Relaxed structures: P42/mnm IrO2(100) on Pm-3m MgPd(110)

1 cell of IrO2(100) on 1 of MgPd(110), with [001] along [001]; the film is strained by −0.5% and −0.6% in the plane and +0.9% along its normal. The learned potential PET-MAD placed the film on the substrate, for up to three pairs of terminations. DFT then relaxed up to 6 Å on each side of the interface, with the rest of the substrate held and the rest of the film rigid, and the same atoms of each slab alone.

The interface (6 Ir, 6 Mg, 12 O and 6 Pd atoms), relaxed in r2SCAN+rVV10:
30
Lattice="3.1422 0 0 0 4.4437 0 0 0 40.32" pbc="T T F"
Mg 3.142 2.223 7.34
Pd 1.571 0.001 7.569
Pd 1.571 2.221 9.63
Mg 0 4.442 9.666
Pd 1.571 0 11.849
Mg 0 2.222 11.849
Pd 1.571 2.191 14.031
Mg 0 4.401 14.09
Mg 0 2.132 16.201
Pd 1.571 4.34 16.328
Pd 1.571 1.938 18.254
Mg 0 4.34 18.874
O 1.571 3.404 19.84
Ir 0 2.327 20.69
O 1.571 1.397 21.483
O 0 3.65 22.2
Ir 1.571 0.14 22.973
O 0 1.044 23.795
O 1.572 3.264 24.405
Ir 0 2.374 25.23
O 1.571 1.482 26.055
O 0.002 3.705 26.665
Ir 1.572 0.16 27.489
O 0 1.047 28.336
O 1.57 3.267 28.917
Ir 0 2.376 29.765
O 1.57 1.473 30.596
O 3.138 3.699 31.188
Ir 1.567 0.192 32.024
O 3.139 0.74 33.024

The slab of Pm-3m MgPd(110) alone (6 Mg and 6 Pd atoms), relaxed in r2SCAN+rVV10:
12
Lattice="3.1422 0 0 0 4.4437 0 0 0 25.6" pbc="T T F"
Mg 3.142 2.223 7.187
Pd 1.571 0.001 7.416
Pd 1.571 2.221 9.477
Mg 0 4.442 9.513
Pd 1.571 0 11.697
Mg 0 2.222 11.697
Mg 0 0.001 13.932
Pd 1.571 2.223 13.895
Mg 0 2.223 16.106
Pd 1.571 0.002 16.173
Pd 1.572 2.225 18.197
Mg 0.001 0.003 18.517

The strained slab of P42/mnm IrO2(100) alone (6 Ir and 12 O atoms), relaxed in r2SCAN+rVV10:
18
Lattice="3.1422 0 0 0 4.4437 0 0 0 26.88" pbc="T T F"
O 1.569 3.135 6.899
Ir 3.14 2.407 7.793
O 1.569 1.448 8.589
O 3.14 3.643 9.278
Ir 1.569 0.158 10.041
O 3.14 1.052 10.877
O 1.569 3.266 11.486
Ir 3.14 2.378 12.314
O 1.569 1.483 13.136
O 3.142 3.707 13.746
Ir 1.57 0.162 14.57
O 3.14 1.049 15.418
O 1.568 3.268 15.999
Ir 3.14 2.378 16.846
O 1.568 1.474 17.677
O 3.136 3.701 18.27
Ir 1.565 0.193 19.106
O 3.137 0.742 20.106
